Relaxed structures: Fm-3m AgCl(100) on P63/mmc MoSe2(0001)

3 cells of AgCl(100) on 5 of MoSe2(0001), with [001] along [1-100]; the film is strained by +4.2% and +0.3% in the plane and −1.8% along its normal. The learned potential PET-MAD placed the film on the substrate, for up to three pairs of terminations. DFT then relaxed up to 6 Å on each side of the interface, with the rest of the substrate held and the rest of the film rigid, and the same atoms of each slab alone.

The interface (24 Ag, 24 Cl, 20 Mo and 40 Se atoms), relaxed in r2SCAN+rVV10:
108
Lattice="0 5.733 0 -8.2749 -2.8665 0 0 0 60.48" pbc="T T F"
Se -6.615 -1.911 7.744
Se -8.27 0.955 7.744
Se -4.96 0.955 7.744
Se -1.65 0.955 7.744
Se -3.305 3.822 7.744
Mo -8.272 -0.956 9.399
Mo -4.962 -0.956 9.399
Mo -6.617 1.91 9.399
Mo -3.307 1.91 9.399
Mo -1.652 4.777 9.399
Se -6.617 -1.912 11.048
Se -8.273 0.954 11.048
Se -4.963 0.954 11.048
Se -1.653 0.954 11.048
Se -3.308 3.821 11.048
Se -4.965 -0.956 14.332
Se -6.62 1.911 14.332
Se -3.31 1.911 14.332
Se 0 1.911 14.332
Se -1.655 4.777 14.332
Mo -6.62 -1.911 15.992
Mo -4.965 0.956 15.992
Mo -1.655 0.956 15.992
Mo -3.31 3.822 15.992
Mo 0 3.822 15.992
Se -4.965 -0.956 17.651
Se -6.62 1.911 17.651
Se -3.31 1.911 17.651
Se 0 1.911 17.651
Se -1.655 4.777 17.651
Se -6.62 -1.911 20.895
Se -4.965 0.956 20.895
Se -1.655 0.956 20.895
Se -3.31 3.822 20.895
Se 0 3.822 20.895
Mo -4.965 -0.956 22.555
Mo -6.62 1.911 22.555
Mo -3.31 1.911 22.555
Mo 0 1.911 22.555
Mo -1.655 4.777 22.555
Se -6.62 -1.911 24.214
Se -4.965 0.956 24.214
Se -1.655 0.956 24.214
Se -3.31 3.822 24.214
Se 0 3.822 24.214
Se -4.97 -0.959 27.464
Se -6.621 1.915 27.46
Se -3.32 1.915 27.46
Se -0.003 1.923 27.459
Se -1.663 4.79 27.458
Mo -6.628 -1.909 29.119
Mo -4.97 0.949 29.12
Mo -1.661 0.973 29.112
Mo -3.312 3.824 29.119
Mo -0.005 3.839 29.112
Se -4.971 -0.98 30.777
Se -6.62 1.908 30.771
Se -3.321 1.909 30.771
Se -0.004 1.941 30.77
Se -1.661 4.808 30.77
Ag -7.703 0.392 33.69
Ag -2.21 0.388 33.69
Ag -4.957 3.427 33.654
Cl -7.731 -2.472 33.767
Cl -4.957 0.581 33.783
Cl -2.184 3.256 33.765
Ag -7.715 -2.426 36.425
Cl -7.722 0.446 36.415
Cl -2.2 0.443 36.415
Ag -4.961 0.547 36.435
Ag -2.207 3.303 36.424
Cl -4.96 3.401 36.394
Cl -7.719 -2.393 39.103
Ag -7.719 0.474 39.103
Cl -4.961 0.474 39.103
Ag -2.203 0.474 39.103
Ag -4.961 3.34 39.103
Cl -2.203 3.34 39.103
Ag -7.719 -2.393 41.804
Cl -7.719 0.474 41.804
Ag -4.961 0.474 41.804
Cl -2.203 0.474 41.804
Cl -4.961 3.34 41.804
Ag -2.203 3.34 41.804
Cl -7.719 -2.393 44.506
Ag -7.719 0.474 44.506
Cl -4.961 0.474 44.506
Ag -2.203 0.474 44.506
Ag -4.961 3.34 44.506
Cl -2.203 3.34 44.506
Ag -7.719 -2.393 47.207
Cl -7.719 0.474 47.207
Ag -4.961 0.474 47.207
Cl -2.203 0.474 47.207
Cl -4.961 3.34 47.207
Ag -2.203 3.34 47.207
Cl -7.703 -2.381 49.874
Cl -4.945 0.486 49.874
Cl -2.187 3.353 49.874
Ag -7.703 0.485 49.994
Ag -2.187 0.485 49.994
Ag -4.945 3.352 49.994
Ag -7.711 -2.385 52.536
Ag -4.953 0.482 52.536
Ag -2.195 3.348 52.536
Cl -7.713 0.487 52.729
Cl -2.196 0.487 52.729
Cl -4.955 3.354 52.729

The strained slab of Fm-3m AgCl(100) alone (24 Ag and 24 Cl atoms), relaxed in r2SCAN+rVV10:
48
Lattice="0 5.733 0 -8.2749 -2.8665 0 0 0 33.6" pbc="T T F"
Cl -4.644 -0.069 7.275
Cl -7.398 2.799 7.28
Cl -1.881 2.794 7.267
Ag -7.341 -0.29 7.588
Ag -1.82 -0.308 7.603
Ag -4.577 2.565 7.601
Ag -7.706 -2.376 9.946
Ag -4.952 0.493 9.945
Ag -2.19 3.352 9.941
Cl -7.706 0.492 10.096
Cl -2.188 0.495 10.096
Cl -4.941 3.364 10.097
Cl -7.711 -2.395 12.745
Ag -7.711 0.472 12.745
Cl -4.953 0.472 12.745
Ag -2.195 0.472 12.745
Ag -4.953 3.338 12.745
Cl -2.195 3.338 12.745
Ag -7.711 -2.395 15.446
Cl -7.711 0.472 15.446
Ag -4.953 0.472 15.446
Cl -2.195 0.472 15.446
Cl -4.953 3.338 15.446
Ag -2.195 3.338 15.446
Cl -7.711 -2.395 18.147
Ag -7.711 0.472 18.147
Cl -4.953 0.472 18.147
Ag -2.195 0.472 18.147
Ag -4.953 3.338 18.147
Cl -2.195 3.338 18.147
Ag -7.711 -2.395 20.849
Cl -7.711 0.472 20.849
Ag -4.953 0.472 20.849
Cl -2.195 0.472 20.849
Cl -4.953 3.338 20.849
Ag -2.195 3.338 20.849
Cl -7.695 -2.382 23.515
Cl -4.937 0.484 23.515
Cl -2.178 3.351 23.515
Ag -7.695 0.483 23.636
Ag -2.178 0.483 23.636
Ag -4.936 3.35 23.636
Ag -7.703 -2.386 26.178
Ag -4.945 0.48 26.178
Ag -2.186 3.347 26.178
Cl -7.705 0.485 26.371
Cl -2.188 0.486 26.371
Cl -4.946 3.352 26.371
